Relaxed structures from a DFT study of Al substituting for Ir at the coincidence interface of IrAl(110) with Ta-terminated WC-type TaN(0001)

They can include metastable forms and reference structures, such as a clean host or a free molecule. Learned potentials proposed many of the starting structures, and made any amorphous part.

A periodic cell (Al55Ir53N48Ta64), relaxed in r2SCAN with the first 50 atoms held:
220
Lattice="8.9807 4.2335 0 -8.9807 8.4671 0 -0.5475 1.3397 24.128" pbc="T T T"
Ir -3.8 4.729 0.184
Ir -0.781 4.679 0.174
Ir 2.305 4.663 0.249
Al 0.721 6.828 0.224
Al 3.76 6.801 0.234
Al -5.242 6.853 0.241
Al -2.272 6.851 0.223
Ir -0.743 9.007 0.238
Ir 2.211 8.989 0.209
Al -2.178 2.548 0.258
Al 0.869 2.566 0.292
Al 3.873 2.607 0.28
Ir 5.349 4.683 0.311
Ir 8.356 4.711 0.299
Ir -6.637 8.971 0.268
Ir -3.69 8.994 0.253
Al -2.155 11.092 0.263
Al 0.787 11.089 0.253
N 6.431 4.882 20.532
N 3.621 5.139 20.525
N 0.834 5.423 20.512
N -1.95 5.707 20.502
N -4.744 5.977 20.511
N 5.324 7.54 20.527
N 2.542 7.819 20.501
N -0.244 8.087 20.492
N -3.048 8.346 20.498
N -5.87 8.606 20.514
N 1.433 10.465 20.53
N -1.383 10.711 20.544
N 0.279 13.097 20.529
N 1.943 2.751 20.558
N -0.867 3.027 20.556
N -4.211 10.957 20.553
Ta -1.684 7.385 21.946
Ta 0.398 1.987 22.042
Ta 4.907 4.146 22.007
Ta 2.093 4.402 21.99
Ta -0.686 4.708 21.983
Ta -3.432 4.993 21.979
Ta 6.559 6.486 22.028
Ta 3.816 6.78 21.996
Ta 1.089 7.094 21.966
Ta -4.498 7.653 21.966
Ta -7.346 7.911 21.991
Ta 2.78 9.493 21.986
Ta -0.026 9.739 22.005
Ta -2.857 9.975 22.02
Ta -5.717 10.211 22.03
Ta -1.227 12.38 22.002
Al -2.231 4.69 2.301
Al 0.775 4.694 2.307
Al 0.774 8.935 2.349
Al 3.757 8.928 2.322
Ir -0.7 2.578 2.405
Ir 2.307 2.571 2.434
Al 3.788 4.697 2.354
Al 6.797 4.7 2.394
Ir -6.699 6.832 2.422
Ir -3.716 6.825 2.39
Ir -0.731 6.814 2.368
Ir 2.264 6.814 2.367
Ir 5.271 6.814 2.385
Al -8.171 8.937 2.408
Al -5.182 8.94 2.399
Al -2.204 8.94 2.377
Ir -3.68 11.045 2.456
Ir -0.698 11.057 2.452
Al -2.209 2.581 4.486
Al 0.789 2.581 4.506
Al 3.787 2.578 4.527
Ir -3.709 4.697 4.474
Ir -0.715 4.696 4.478
Ir 2.279 4.694 4.488
Ir 5.278 4.696 4.516
Ir 8.271 4.699 4.535
Al -5.21 6.811 4.502
Al -2.214 6.809 4.484
Al 0.777 6.808 4.47
Al 3.778 6.81 4.467
Ir -6.698 8.929 4.54
Ir -3.702 8.923 4.531
Ir -0.712 8.921 4.515
Ir 2.276 8.928 4.488
Al -2.202 11.043 4.537
Al 0.783 11.045 4.528
Ir -0.714 2.578 6.619
Ir 2.275 2.574 6.63
Al -2.199 4.691 6.591
Al 0.777 4.691 6.599
Al 3.776 4.69 6.608
Al 6.764 4.687 6.634
Ir -6.71 6.806 6.632
Ir -3.717 6.808 6.598
Ir -0.713 6.81 6.597
Ir 2.288 6.809 6.571
Ir 5.279 6.806 6.59
Al -8.206 8.92 6.648
Al -5.215 8.923 6.643
Al -2.206 8.925 6.646
Al 0.777 8.928 6.623
Al 3.781 8.925 6.586
Ir -3.71 11.038 6.645
Ir -0.72 11.034 6.655
Al -2.204 2.58 8.739
Ir -3.695 4.675 8.662
Ir 2.281 4.701 8.689
Ir 5.259 4.694 8.723
Ir 8.24 4.686 8.744
Ir -0.701 4.754 8.738
Al -2.249 6.807 8.699
Al 0.842 6.81 8.686
Al 3.794 6.806 8.718
Ir -3.732 8.918 8.733
Ir 2.299 8.916 8.685
Al 0.763 2.578 8.764
Al 3.751 2.566 8.789
Al -5.221 6.804 8.766
Ir -6.732 8.918 8.753
Ir -0.704 8.852 8.788
Al -2.235 11.018 8.815
Al 0.75 11.024 8.819
Al -2.211 4.651 10.849
Ir -3.678 6.751 10.796
Ir 2.323 6.833 10.838
Al 0.891 8.925 10.845
Al 3.855 8.911 10.825
Ir -0.743 2.615 10.88
Ir 2.212 2.594 10.904
Al 0.832 4.66 10.87
Al 3.729 4.709 10.877
Al 6.703 4.702 10.895
Ir -6.715 6.768 10.891
Al -0.656 6.778 10.881
Ir 5.287 6.827 10.869
Al -8.286 8.921 10.894
Al -5.246 8.893 10.885
Al -2.272 8.902 10.873
Ir -3.815 11.063 10.93
Ir -0.815 11.018 10.955
Ta 0.541 2.067 13.247
Ta -0.673 4.693 13.246
Ta -3.492 4.952 13.231
Ta 6.684 6.534 13.232
Ta 3.826 6.772 13.219
Ta 0.964 7.04 13.206
Ta -1.847 7.328 13.241
Ta 5.045 4.222 13.28
Ta 2.189 4.473 13.261
Ta -4.571 7.614 13.258
Ta -7.312 7.901 13.281
Ta 2.67 9.437 13.254
Ta -0.105 9.736 13.266
Ta -2.856 10.032 13.28
Ta -5.634 10.296 13.26
Ta -1.112 12.422 13.304
N 1.999 2.795 14.722
N -0.822 3.039 14.708
N 3.671 5.168 14.735
N 0.838 5.425 14.718
N -1.986 5.675 14.715
N -4.788 5.945 14.71
N 5.331 7.522 14.694
N 2.509 7.784 14.691
N -0.293 8.067 14.701
N -3.086 8.35 14.738
N -5.867 8.624 14.75
N 1.407 10.46 14.729
N -1.379 10.746 14.744
N -4.175 11.014 14.737
N 6.497 4.912 14.753
N -8.656 8.888 14.759
Ta 0.486 2.078 16.177
Ta 4.977 4.194 16.182
Ta 2.163 4.454 16.166
Ta -0.65 4.713 16.156
Ta -3.46 4.974 16.15
Ta 6.655 6.57 16.168
Ta 3.841 6.83 16.156
Ta 1.03 7.093 16.15
Ta -1.773 7.359 16.158
Ta -4.574 7.627 16.169
Ta -7.372 7.897 16.183
Ta 2.717 9.473 16.158
Ta -0.083 9.745 16.17
Ta -2.884 10.015 16.181
Ta -5.687 10.282 16.18
Ta -1.194 12.398 16.192
N 1.971 2.781 17.635
N -0.839 3.042 17.629
N 6.462 4.898 17.641
N 3.652 5.158 17.629
N 0.844 5.421 17.616
N -1.962 5.686 17.61
N -4.764 5.953 17.612
N 5.335 7.539 17.618
N 2.531 7.805 17.61
N -0.271 8.072 17.609
N -3.076 8.339 17.617
N -5.881 8.605 17.629
N -8.688 8.87 17.641
N 1.414 10.456 17.623
N -1.391 10.722 17.634
N -4.2 10.985 17.638
Ta 0.467 2.066 19.097
Ta 4.957 4.179 19.096
Ta 2.149 4.442 19.084
Ta -0.653 4.709 19.074
Ta -3.453 4.978 19.07
Ta 6.64 6.563 19.089
Ta 3.839 6.829 19.075
Ta 1.041 7.097 19.062
Ta -1.759 7.364 19.059
Ta -4.565 7.629 19.072
Ta -7.377 7.893 19.089
Ta 2.728 9.482 19.072
Ta -0.075 9.747 19.08
Ta -2.885 10.009 19.089
Ta -5.699 10.27 19.095
Ta -1.211 12.387 19.099

A periodic cell (Al55Ir53N48Ta64), relaxed in r2SCAN with the first 50 atoms held:
220
Lattice="8.9807 4.2335 0 -8.9807 8.4671 0 -0.5475 1.3397 24.128" pbc="T T T"
Ir -3.8 4.729 0.184
Ir -0.781 4.679 0.174
Ir 2.305 4.663 0.249
Al 0.721 6.828 0.224
Al 3.76 6.801 0.234
Al -5.242 6.853 0.241
Al -2.272 6.851 0.223
Ir -0.743 9.007 0.238
Ir 2.211 8.989 0.209
Al -2.178 2.548 0.258
Al 0.869 2.566 0.292
Al 3.873 2.607 0.28
Ir 5.349 4.683 0.311
Ir 8.356 4.711 0.299
Ir -6.637 8.971 0.268
Ir -3.69 8.994 0.253
Al -2.155 11.092 0.263
Al 0.787 11.089 0.253
N 6.431 4.882 20.532
N 3.621 5.139 20.525
N 0.834 5.423 20.512
N -1.95 5.707 20.502
N -4.744 5.977 20.511
N 5.324 7.54 20.527
N 2.542 7.819 20.501
N -0.244 8.087 20.492
N -3.048 8.346 20.498
N -5.87 8.606 20.514
N 1.433 10.465 20.53
N -1.383 10.711 20.544
N 0.279 13.097 20.529
N 1.943 2.751 20.558
N -0.867 3.027 20.556
N -4.211 10.957 20.553
Ta -1.684 7.385 21.946
Ta 0.398 1.987 22.042
Ta 4.907 4.146 22.007
Ta 2.093 4.402 21.99
Ta -0.686 4.708 21.983
Ta -3.432 4.993 21.979
Ta 6.559 6.486 22.028
Ta 3.816 6.78 21.996
Ta 1.089 7.094 21.966
Ta -4.498 7.653 21.966
Ta -7.346 7.911 21.991
Ta 2.78 9.493 21.986
Ta -0.026 9.739 22.005
Ta -2.857 9.975 22.02
Ta -5.717 10.211 22.03
Ta -1.227 12.38 22.002
Al -2.226 4.697 2.303
Al 0.779 4.699 2.306
Al 0.779 8.942 2.349
Al 3.763 8.935 2.323
Ir -0.695 2.582 2.405
Ir 2.312 2.578 2.435
Al 3.793 4.705 2.354
Al 6.801 4.708 2.394
Ir -6.691 6.838 2.423
Ir -3.71 6.832 2.393
Ir -0.726 6.82 2.367
Ir 2.271 6.82 2.368
Ir 5.276 6.824 2.386
Al -8.165 8.943 2.41
Al -5.177 8.946 2.4
Al -2.198 8.947 2.377
Ir -3.676 11.051 2.457
Ir -0.693 11.066 2.45
Al -2.199 2.594 4.488
Al 0.799 2.591 4.508
Al 3.797 2.589 4.529
Ir -3.699 4.709 4.482
Ir -0.704 4.705 4.472
Ir 2.292 4.706 4.49
Ir 5.286 4.712 4.515
Ir 8.281 4.711 4.537
Al -5.194 6.824 4.51
Al -2.206 6.82 4.485
Al 0.794 6.82 4.464
Al 3.785 6.825 4.473
Ir -6.684 8.939 4.543
Ir -3.692 8.934 4.536
Ir -0.702 8.935 4.508
Ir 2.291 8.941 4.489
Al -2.194 11.057 4.535
Al 0.793 11.058 4.525
Ir -0.701 2.589 6.613
Ir 2.294 2.586 6.634
Al -2.196 4.709 6.593
Al 0.803 4.706 6.589
Al 3.788 4.708 6.612
Al 6.777 4.707 6.635
Ir -6.694 6.824 6.629
Ir -3.695 6.825 6.619
Ir -0.688 6.825 6.574
Ir 2.304 6.828 6.583
Ir 5.291 6.831 6.603
Al -8.193 8.939 6.649
Al -2.204 8.943 6.639
Al 0.803 8.943 6.604
Al 3.805 8.945 6.605
Ir -3.699 11.056 6.65
Ir -0.708 11.058 6.644
Al -5.186 8.939 6.664
Al -2.199 2.606 8.744
Ir -0.68 4.714 8.666
Ir 2.298 4.719 8.695
Ir 5.273 4.72 8.722
Ir -3.669 4.772 8.739
Al -2.13 6.828 8.694
Al 0.829 6.824 8.71
Al 3.816 6.84 8.724
Ir -0.679 8.943 8.703
Ir 2.31 8.933 8.69
Al 0.788 2.594 8.768
Al 3.774 2.574 8.798
Ir 8.256 4.711 8.752
Al -5.231 6.83 8.768
Ir -6.712 8.937 8.756
Ir -3.681 8.876 8.801
Al -2.232 11.047 8.814
Al 0.767 11.059 8.804
Ir -0.633 6.828 10.803
Al 0.871 8.899 10.825
Al 3.837 8.922 10.847
Ir -0.725 2.632 10.884
Ir 2.219 2.644 10.91
Al -2.095 4.677 10.862
Al 0.798 4.74 10.866
Al 3.754 4.73 10.881
Al 6.703 4.733 10.895
Ir -6.732 6.775 10.878
Al -3.554 6.801 10.945
Ir 2.358 6.839 10.851
Ir 5.303 6.869 10.872
Al -8.252 8.95 10.902
Al -5.257 8.929 10.898
Al -2.089 8.956 10.861
Ir -3.796 11.083 10.933
Ir -0.785 11.059 10.942
Ta -0.671 4.706 13.246
Ta -3.526 4.916 13.232
Ta 6.682 6.527 13.235
Ta 3.822 6.762 13.222
Ta 0.969 7.01 13.206
Ta -1.847 7.297 13.221
Ta 2.671 9.436 13.25
Ta 0.532 2.067 13.25
Ta 5.043 4.205 13.289
Ta 2.192 4.466 13.261
Ta -4.623 7.589 13.269
Ta -7.335 7.905 13.294
Ta -0.116 9.736 13.255
Ta -2.876 10.004 13.261
Ta -5.648 10.287 13.267
Ta -1.129 12.408 13.3
N 1.993 2.791 14.725
N -0.825 3.035 14.71
N 3.668 5.16 14.739
N 0.837 5.416 14.721
N -1.989 5.673 14.711
N -4.803 5.923 14.72
N 5.328 7.51 14.699
N 2.504 7.776 14.689
N -0.304 8.053 14.688
N -3.094 8.335 14.72
N 1.395 10.453 14.726
N -1.391 10.731 14.735
N -4.183 11.003 14.735
N 6.49 4.903 14.756
N -5.883 8.616 14.759
N -8.669 8.882 14.761
Ta 1.025 7.087 16.147
Ta 0.48 2.071 16.18
Ta 4.972 4.186 16.184
Ta 2.159 4.448 16.169
Ta -0.656 4.707 16.155
Ta -3.465 4.967 16.152
Ta 6.651 6.564 16.17
Ta 3.837 6.822 16.158
Ta -1.781 7.352 16.151
Ta -4.58 7.62 16.169
Ta -7.381 7.889 16.187
Ta 2.709 9.465 16.158
Ta -0.091 9.735 16.165
Ta -2.891 10.006 16.174
Ta -5.694 10.275 16.182
Ta -1.201 12.39 16.191
N 1.967 2.776 17.637
N -0.842 3.039 17.63
N 6.459 4.893 17.642
N 3.649 5.154 17.631
N 0.84 5.418 17.616
N -1.965 5.682 17.609
N -4.768 5.948 17.612
N 5.332 7.535 17.619
N 2.527 7.8 17.609
N -0.276 8.068 17.605
N -3.081 8.334 17.614
N -5.885 8.6 17.63
N -8.693 8.865 17.642
N 1.408 10.449 17.622
N -1.396 10.715 17.631
N -4.203 10.979 17.637
Ta 0.465 2.063 19.098
Ta 4.955 4.176 19.097
Ta 2.147 4.44 19.085
Ta -0.655 4.707 19.075
Ta -3.455 4.976 19.07
Ta 6.638 6.561 19.09
Ta 3.837 6.826 19.075
Ta 1.038 7.095 19.061
Ta -1.761 7.362 19.057
Ta -4.567 7.627 19.072
Ta -7.379 7.89 19.09
Ta 2.726 9.479 19.072
Ta -0.078 9.745 19.078
Ta -2.887 10.005 19.087
Ta -5.701 10.267 19.095
Ta -1.213 12.384 19.099

A periodic cell (Al55Ir53N48Ta64), relaxed in r2SCAN with the first 50 atoms held:
220
Lattice="8.9807 4.2335 0 -8.9807 8.4671 0 -0.5475 1.3397 24.128" pbc="T T T"
Ir -3.8 4.729 0.184
Ir -0.781 4.679 0.174
Ir 2.305 4.663 0.249
Al 0.721 6.828 0.224
Al 3.76 6.801 0.234
Al -5.242 6.853 0.241
Al -2.272 6.851 0.223
Ir -0.743 9.007 0.238
Ir 2.211 8.989 0.209
Al -2.178 2.548 0.258
Al 0.869 2.566 0.292
Al 3.873 2.607 0.28
Ir 5.349 4.683 0.311
Ir 8.356 4.711 0.299
Ir -6.637 8.971 0.268
Ir -3.69 8.994 0.253
Al -2.155 11.092 0.263
Al 0.787 11.089 0.253
N 6.431 4.882 20.532
N 3.621 5.139 20.525
N 0.834 5.423 20.512
N -1.95 5.707 20.502
N -4.744 5.977 20.511
N 5.324 7.54 20.527
N 2.542 7.819 20.501
N -0.244 8.087 20.492
N -3.048 8.346 20.498
N -5.87 8.606 20.514
N 1.433 10.465 20.53
N -1.383 10.711 20.544
N 0.279 13.097 20.529
N 1.943 2.751 20.558
N -0.867 3.027 20.556
N -4.211 10.957 20.553
Ta -1.684 7.385 21.946
Ta 0.398 1.987 22.042
Ta 4.907 4.146 22.007
Ta 2.093 4.402 21.99
Ta -0.686 4.708 21.983
Ta -3.432 4.993 21.979
Ta 6.559 6.486 22.028
Ta 3.816 6.78 21.996
Ta 1.089 7.094 21.966
Ta -4.498 7.653 21.966
Ta -7.346 7.911 21.991
Ta 2.78 9.493 21.986
Ta -0.026 9.739 22.005
Ta -2.857 9.975 22.02
Ta -5.717 10.211 22.03
Ta -1.227 12.38 22.002
Al -2.231 4.689 2.3
Al 0.775 4.693 2.305
Al 0.774 8.934 2.349
Al 3.758 8.927 2.322
Ir -0.698 2.574 2.403
Ir 2.307 2.571 2.433
Al 3.789 4.697 2.355
Al 6.797 4.699 2.395
Ir -6.697 6.828 2.422
Ir -3.717 6.825 2.389
Ir -0.73 6.813 2.365
Ir 2.265 6.813 2.367
Ir 5.271 6.814 2.384
Al -8.169 8.935 2.408
Al -5.182 8.94 2.397
Al -2.202 8.94 2.376
Ir -0.696 11.058 2.45
Ir -3.68 11.044 2.455
Al -2.204 2.578 4.479
Al 0.791 2.579 4.504
Al 3.788 2.578 4.526
Ir -3.71 4.695 4.473
Ir -0.714 4.694 4.469
Ir 2.281 4.695 4.491
Ir 5.277 4.695 4.515
Ir 8.275 4.694 4.534
Al -5.206 6.81 4.507
Al -2.219 6.808 4.476
Al 0.781 6.808 4.466
Al 3.775 6.809 4.47
Ir -6.694 8.926 4.537
Ir -3.703 8.924 4.528
Ir -0.71 8.923 4.509
Ir 2.28 8.926 4.493
Al -2.201 11.043 4.535
Al 0.787 11.043 4.528
Ir -0.71 2.567 6.605
Ir 2.278 2.573 6.634
Al -2.206 4.69 6.577
Al 0.79 4.686 6.594
Al 3.768 4.686 6.618
Al 6.769 4.685 6.632
Ir -6.704 6.801 6.64
Ir -3.71 6.809 6.604
Ir -0.718 6.81 6.57
Ir 2.285 6.808 6.584
Ir 5.284 6.805 6.577
Al -8.203 8.918 6.648
Al -5.208 8.92 6.646
Al -2.216 8.925 6.63
Al 0.795 8.928 6.624
Al 3.777 8.928 6.602
Ir -3.711 11.041 6.643
Ir -0.715 11.037 6.648
Al -2.207 2.576 8.74
Ir -3.687 4.689 8.663
Ir -0.707 4.684 8.656
Ir 5.264 4.694 8.72
Al -2.198 6.805 8.721
Al 0.756 6.804 8.659
Al 3.836 6.81 8.676
Ir -6.724 8.916 8.749
Ir -3.721 8.919 8.737
Ir -0.714 8.916 8.71
Al 0.774 2.574 8.764
Al 3.749 2.569 8.79
Ir 2.281 4.747 8.75
Ir 8.245 4.685 8.751
Al -5.214 6.797 8.775
Ir 2.301 8.852 8.76
Al -2.237 11.027 8.812
Al 0.769 11.024 8.816
Ir -3.644 6.792 10.813
Ir -0.629 6.774 10.783
Al 2.318 6.809 10.837
Al 0.782 8.926 10.841
Ir -0.751 2.614 10.881
Ir 2.211 2.604 10.903
Al -2.162 4.713 10.852
Al 0.741 4.655 10.87
Al 3.773 4.666 10.885
Al 6.691 4.716 10.898
Ir -6.707 6.764 10.893
Ir 5.263 6.865 10.853
Al -8.267 8.924 10.897
Al -5.247 8.9 10.886
Al -2.181 8.875 10.864
Al 3.894 8.976 10.861
Ir -3.8 11.049 10.93
Ir -0.809 11.026 10.945
Ta 0.536 2.068 13.244
Ta -0.66 4.71 13.243
Ta -3.51 4.944 13.245
Ta 6.676 6.532 13.227
Ta 3.808 6.79 13.203
Ta 0.967 7.049 13.204
Ta -1.839 7.295 13.212
Ta 5.04 4.213 13.29
Ta 2.189 4.459 13.271
Ta -4.579 7.589 13.253
Ta -7.314 7.909 13.29
Ta 2.666 9.459 13.283
Ta -0.095 9.752 13.281
Ta -2.85 10.029 13.268
Ta -5.632 10.288 13.264
Ta -1.12 12.422 13.301
N 1.996 2.792 14.722
N -0.826 3.039 14.704
N 3.668 5.169 14.733
N 0.838 5.423 14.719
N -1.984 5.678 14.71
N -4.787 5.946 14.73
N 5.327 7.521 14.695
N 2.509 7.793 14.692
N -0.295 8.069 14.698
N -3.082 8.344 14.721
N 1.403 10.47 14.749
N -1.383 10.746 14.749
N -4.177 11.007 14.738
N 6.492 4.911 14.752
N -5.866 8.623 14.752
N -8.659 8.889 14.759
Ta 1.03 7.093 16.149
Ta 0.483 2.077 16.176
Ta 4.975 4.193 16.182
Ta 2.161 4.454 16.168
Ta -0.651 4.712 16.154
Ta -3.46 4.973 16.154
Ta 6.652 6.57 16.166
Ta 3.84 6.829 16.155
Ta -1.773 7.359 16.151
Ta -4.573 7.628 16.169
Ta -7.374 7.898 16.189
Ta 2.716 9.475 16.169
Ta -0.085 9.745 16.175
Ta -2.886 10.013 16.177
Ta -5.689 10.281 16.18
Ta -1.196 12.398 16.193
N 1.97 2.78 17.636
N -0.84 3.043 17.628
N 6.461 4.898 17.641
N 3.651 5.158 17.63
N 0.842 5.422 17.616
N -1.961 5.686 17.609
N -4.763 5.954 17.616
N 5.334 7.538 17.619
N 2.531 7.803 17.612
N -0.272 8.072 17.609
N -3.075 8.338 17.615
N -5.881 8.606 17.631
N -8.69 8.871 17.643
N 1.413 10.457 17.628
N -1.393 10.722 17.635
N -4.2 10.985 17.638
Ta 0.466 2.066 19.097
Ta 4.957 4.179 19.096
Ta 2.149 4.442 19.084
Ta -0.653 4.709 19.074
Ta -3.453 4.978 19.07
Ta 6.64 6.563 19.089
Ta 3.838 6.828 19.075
Ta 1.04 7.097 19.062
Ta -1.759 7.364 19.057
Ta -4.565 7.63 19.072
Ta -7.377 7.894 19.091
Ta 2.728 9.481 19.075
Ta -0.076 9.747 19.081
Ta -2.886 10.008 19.088
Ta -5.7 10.27 19.095
Ta -1.212 12.387 19.099

A periodic cell (Al55Ir53N48Ta64), relaxed in r2SCAN with the first 50 atoms held:
220
Lattice="8.9807 4.2335 0 -8.9807 8.4671 0 -0.5475 1.3397 24.128" pbc="T T T"
Ir -3.8 4.729 0.184
Ir -0.781 4.679 0.174
Ir 2.305 4.663 0.249
Al 0.721 6.828 0.224
Al 3.76 6.801 0.234
Al -5.242 6.853 0.241
Al -2.272 6.851 0.223
Ir -0.743 9.007 0.238
Ir 2.211 8.989 0.209
Al -2.178 2.548 0.258
Al 0.869 2.566 0.292
Al 3.873 2.607 0.28
Ir 5.349 4.683 0.311
Ir 8.356 4.711 0.299
Ir -6.637 8.971 0.268
Ir -3.69 8.994 0.253
Al -2.155 11.092 0.263
Al 0.787 11.089 0.253
N 6.431 4.882 20.532
N 3.621 5.139 20.525
N 0.834 5.423 20.512
N -1.95 5.707 20.502
N -4.744 5.977 20.511
N 5.324 7.54 20.527
N 2.542 7.819 20.501
N -0.244 8.087 20.492
N -3.048 8.346 20.498
N -5.87 8.606 20.514
N 1.433 10.465 20.53
N -1.383 10.711 20.544
N 0.279 13.097 20.529
N 1.943 2.751 20.558
N -0.867 3.027 20.556
N -4.211 10.957 20.553
Ta -1.684 7.385 21.946
Ta 0.398 1.987 22.042
Ta 4.907 4.146 22.007
Ta 2.093 4.402 21.99
Ta -0.686 4.708 21.983
Ta -3.432 4.993 21.979
Ta 6.559 6.486 22.028
Ta 3.816 6.78 21.996
Ta 1.089 7.094 21.966
Ta -4.498 7.653 21.966
Ta -7.346 7.911 21.991
Ta 2.78 9.493 21.986
Ta -0.026 9.739 22.005
Ta -2.857 9.975 22.02
Ta -5.717 10.211 22.03
Ta -1.227 12.38 22.002
Al -2.217 4.707 2.302
Al 0.789 4.711 2.305
Al 3.772 8.947 2.325
Al 0.79 8.955 2.349
Ir -0.685 2.594 2.406
Ir 2.322 2.588 2.433
Al 3.803 4.717 2.354
Al 6.811 4.72 2.397
Ir -3.7 6.845 2.39
Ir -0.714 6.832 2.367
Ir 2.28 6.835 2.366
Ir 5.286 6.833 2.385
Ir -6.681 6.851 2.423
Al -8.155 8.956 2.41
Al -5.166 8.96 2.399
Al -2.187 8.96 2.377
Ir -3.665 11.066 2.456
Ir -0.68 11.08 2.45
Al -2.18 2.612 4.49
Al 0.82 2.613 4.508
Al 3.816 2.614 4.527
Ir -3.678 4.728 4.474
Ir -0.683 4.726 4.473
Ir 2.309 4.73 4.482
Ir 5.306 4.732 4.518
Ir 8.304 4.732 4.54
Al -5.177 6.844 4.506
Al -2.178 6.842 4.476
Al 0.811 6.843 4.468
Al 3.804 6.845 4.473
Ir -6.664 8.962 4.545
Ir -3.671 8.959 4.528
Ir -0.678 8.96 4.509
Ir 2.31 8.963 4.494
Al -2.174 11.081 4.535
Al 0.817 11.081 4.53
Ir -0.668 2.614 6.617
Ir 2.319 2.625 6.633
Al -2.158 4.734 6.583
Al 0.826 4.738 6.591
Al 3.814 4.74 6.614
Al 6.806 4.737 6.641
Ir -6.659 6.856 6.637
Ir -3.651 6.854 6.588
Ir -0.66 6.859 6.585
Ir 2.326 6.859 6.588
Ir 5.316 6.851 6.596
Al -2.159 8.976 6.624
Al 0.839 8.976 6.625
Al 3.822 8.971 6.6
Ir -3.671 11.094 6.643
Ir -0.675 11.091 6.647
Al -8.149 8.971 6.668
Al -5.167 8.976 6.652
Al -2.156 2.637 8.747
Ir -3.631 4.738 8.662
Ir -0.648 4.753 8.673
Ir 2.325 4.764 8.695
Ir 5.308 4.762 8.735
Al -5.089 6.863 8.707
Al -2.121 6.862 8.72
Al 0.865 6.88 8.717
Al 3.831 6.88 8.726
Ir -3.637 8.988 8.717
Ir -0.652 8.98 8.719
Ir 2.351 9.035 8.748
Al 0.827 2.619 8.777
Al 3.797 2.626 8.796
Ir 8.299 4.745 8.761
Ir -6.637 8.923 8.807
Al -2.19 11.099 8.819
Al 0.794 11.102 8.81
Ir -3.591 6.851 10.776
Ir -0.567 6.874 10.83
Ir -0.705 2.706 10.89
Ir 2.252 2.692 10.914
Al -2.116 4.798 10.858
Al 0.827 4.783 10.871
Al 3.766 4.792 10.878
Al 6.76 4.794 10.899
Ir 2.383 6.904 10.863
Ir 5.333 6.914 10.872
Al -2.105 8.944 10.864
Al -8.207 9.003 10.91
Al -5.045 9.042 10.876
Al 0.899 8.975 10.866
Al 3.953 8.954 10.863
Ir -0.741 11.092 10.944
Ir -3.752 11.162 10.936
Al -6.446 6.865 10.998
Ta -3.524 4.935 13.238
Ta 6.679 6.529 13.241
Ta 3.827 6.75 13.227
Ta 0.955 6.993 13.211
Ta -1.872 7.255 13.205
Ta -4.64 7.557 13.234
Ta 2.604 9.38 13.238
Ta 0.516 2.059 13.255
Ta 5.03 4.195 13.288
Ta 2.195 4.449 13.27
Ta -0.669 4.695 13.252
Ta -7.404 7.846 13.291
Ta -0.144 9.705 13.275
Ta -2.9 10.002 13.264
Ta -5.668 10.261 13.26
Ta -1.153 12.399 13.307
N 1.979 2.779 14.726
N -0.833 3.028 14.717
N 3.661 5.149 14.746
N 0.831 5.404 14.727
N -1.998 5.658 14.715
N -4.811 5.921 14.71
N 5.322 7.507 14.699
N 2.496 7.75 14.696
N -0.321 8.031 14.691
N -3.115 8.317 14.7
N -5.901 8.595 14.734
N 1.366 10.417 14.736
N -1.412 10.72 14.746
N -4.204 10.99 14.737
N 6.475 4.897 14.759
N -8.692 8.871 14.768
Ta -1.793 7.34 16.146
Ta 0.47 2.061 16.181
Ta 4.961 4.176 16.187
Ta 2.151 4.437 16.173
Ta -0.664 4.697 16.16
Ta -3.476 4.959 16.151
Ta 6.642 6.556 16.173
Ta 3.83 6.814 16.16
Ta 1.017 7.075 16.15
Ta -4.595 7.608 16.158
Ta -7.393 7.877 16.18
Ta 2.7 9.455 16.155
Ta -0.106 9.721 16.17
Ta -2.906 9.993 16.172
Ta -5.707 10.262 16.177
Ta -1.215 12.379 16.195
N 1.961 2.768 17.637
N -0.849 3.032 17.633
N 6.451 4.886 17.644
N 3.643 5.147 17.634
N 0.834 5.41 17.619
N -1.972 5.675 17.609
N -4.776 5.941 17.61
N 5.325 7.529 17.622
N 2.521 7.793 17.611
N -0.285 8.059 17.607
N -3.09 8.325 17.61
N -5.895 8.591 17.625
N -8.7 8.857 17.642
N 1.401 10.442 17.622
N -1.407 10.707 17.632
N -4.212 10.971 17.636
Ta 0.461 2.059 19.099
Ta 4.952 4.172 19.098
Ta 2.144 4.436 19.086
Ta -0.658 4.703 19.076
Ta -3.459 4.973 19.07
Ta 6.635 6.557 19.091
Ta 3.833 6.823 19.076
Ta 1.034 7.091 19.062
Ta -1.766 7.358 19.056
Ta -4.572 7.623 19.068
Ta -7.383 7.886 19.088
Ta 2.722 9.475 19.071
Ta -0.082 9.74 19.079
Ta -2.892 10.001 19.087
Ta -5.705 10.262 19.094
Ta -1.217 12.38 19.099
